Relaxed structures: R3m InSe(0001) on Cmcm BaZnOS(011)

4 cells of InSe(0001) on 1 of BaZnOS(011), with [1-210] along [100]; the film is strained by +2.0% and −2.2% in the plane and +0.2% along its normal. The learned potential PET-MAD placed the film on the substrate, for up to three pairs of terminations. DFT then relaxed up to 6 Å on each side of the interface, with the rest of the substrate held and the rest of the film rigid, and the same atoms of each slab alone.

The interface (14 Ba, 24 In, 14 O, 14 S, 24 Se and 14 Zn atoms), relaxed in r2SCAN+rVV10:
104
Lattice="3.932 0 0 0 14.2108 0 0 0 56" pbc="T T F"
S 1.968 3.307 6.663
Zn 0.001 4.496 6.731
Ba 0.001 11.599 6.798
O 1.964 13.232 7.279
S 1.967 9.196 7.44
O 0.001 6.119 7.63
Ba 0.001 1.097 8.001
Zn 0 8.024 7.973
Zn 1.965 12.954 9.221
Ba 1.967 5.762 9.263
S 3.93 11.865 9.815
O 1.962 0.555 9.965
O 3.931 7.764 10.024
S 3.931 3.387 10.271
Zn 1.965 2.336 10.838
Ba 1.965 9.505 10.765
Zn 0 7.189 11.927
Ba 0 14.197 11.973
S 1.966 6.087 12.45
O 1.966 1.878 12.762
O 0 8.984 12.762
S 1.966 11.88 13.073
Ba 0 3.771 13.55
Zn 0 10.779 13.596
Zn 1.966 1.39 14.68
Ba 1.966 8.398 14.726
S 0 0.288 15.203
O 1.966 3.185 15.514
O 0 10.29 15.514
S 0 6.082 15.826
Zn 1.966 4.98 16.349
Ba 1.966 12.183 16.302
Zn 0 9.802 17.433
Ba 0 2.599 17.479
S 1.966 8.7 17.956
O 1.966 4.492 18.267
O 0 11.597 18.267
S 1.966 0.283 18.578
Ba 0 6.384 19.055
Zn 0 13.392 19.101
Zn 1.967 4.039 20.192
Ba 1.967 11.07 20.262
S 0.001 2.988 20.776
O 1.967 5.833 21.034
O 0.001 12.837 21.015
S 0.001 8.736 21.212
Ba 1.967 0.586 21.748
Zn 1.968 7.654 21.783
Ba 0.002 5.353 23.003
Zn 0.002 12.552 23.056
O 0.002 0.255 23.411
S 1.968 11.41 23.607
O 1.968 7.302 23.704
Zn 0.002 1.913 24.208
S 1.968 3.111 24.319
Ba 0.004 8.968 24.285
Se 1.982 1.087 27.117
Se 0.014 4.724 27.056
Se 0.015 11.786 27.065
Se 1.979 8.272 27.214
In 1.98 3.462 28.303
In 0.013 6.964 28.436
In 1.981 10.668 28.409
In 0.016 14.1 28.396
In 1.981 3.486 31.131
In 0.015 7.032 31.205
In 1.981 10.602 31.182
In 0.015 14.14 31.175
Se 1.981 1.151 32.44
Se 0.015 4.704 32.44
Se 1.981 8.257 32.44
Se 0.015 11.81 32.44
Se 0.015 2.342 35.556
Se 1.981 5.894 35.556
Se 0.015 9.447 35.556
Se 1.981 13 35.556
In 1.981 1.122 36.828
In 0.015 4.674 36.828
In 1.981 8.227 36.828
In 0.015 11.78 36.828
In 1.981 1.119 39.615
In 0.015 4.672 39.615
In 1.981 8.225 39.615
In 0.015 11.777 39.615
Se 0.015 2.336 40.886
Se 1.981 5.888 40.886
Se 0.015 9.441 40.886
Se 1.981 12.994 40.886
Se 1.981 3.526 44.002
Se 0.015 7.079 44.002
Se 1.981 10.631 44.002
Se 0.015 14.184 44.002
In 0.015 2.306 45.274
In 1.981 5.859 45.274
In 0.015 9.411 45.274
In 1.981 12.964 45.274
In 0.023 2.317 48.068
In 1.989 5.87 48.068
In 0.023 9.423 48.068
In 1.989 12.975 48.068
Se 1.989 3.535 49.342
Se 0.023 7.088 49.342
Se 1.989 10.641 49.342
Se 0.023 14.193 49.342

The strained slab of R3m InSe(0001) alone (24 In and 24 Se atoms), relaxed in r2SCAN+rVV10:
48
Lattice="3.932 0 0 0 14.2108 0 0 0 35.84" pbc="T T F"
Se 1.988 1.177 6.799
Se 0.021 4.729 6.801
Se 1.987 8.283 6.801
Se 0.022 11.836 6.8
In 1.986 3.51 8.076
In 0.021 7.063 8.076
In 1.987 10.618 8.075
In 0.021 14.17 8.075
In 1.982 3.502 10.868
In 0.016 7.055 10.869
In 1.982 10.607 10.868
In 0.016 14.16 10.868
Se 1.981 1.17 12.139
Se 0.015 4.723 12.139
Se 1.981 8.276 12.139
Se 0.015 11.829 12.139
Se 0.015 2.361 15.255
Se 1.981 5.913 15.255
Se 0.015 9.466 15.255
Se 1.981 13.019 15.255
In 1.981 1.141 16.527
In 0.015 4.693 16.527
In 1.981 8.246 16.527
In 0.015 11.799 16.527
In 1.982 1.138 19.314
In 0.016 4.691 19.314
In 1.982 8.244 19.314
In 0.016 11.796 19.314
Se 0.015 2.355 20.585
Se 1.981 5.907 20.585
Se 0.015 9.46 20.585
Se 1.981 13.013 20.585
Se 1.981 3.545 23.701
Se 0.015 7.098 23.701
Se 1.981 10.65 23.701
Se 0.015 14.203 23.701
In 0.015 2.325 24.973
In 1.981 5.878 24.973
In 0.015 9.43 24.973
In 1.981 12.983 24.973
In 0.023 2.336 27.767
In 1.989 5.889 27.767
In 0.023 9.442 27.767
In 1.989 12.994 27.767
Se 0.023 0.002 29.041
Se 1.989 3.554 29.041
Se 0.023 7.107 29.041
Se 1.989 10.66 29.041
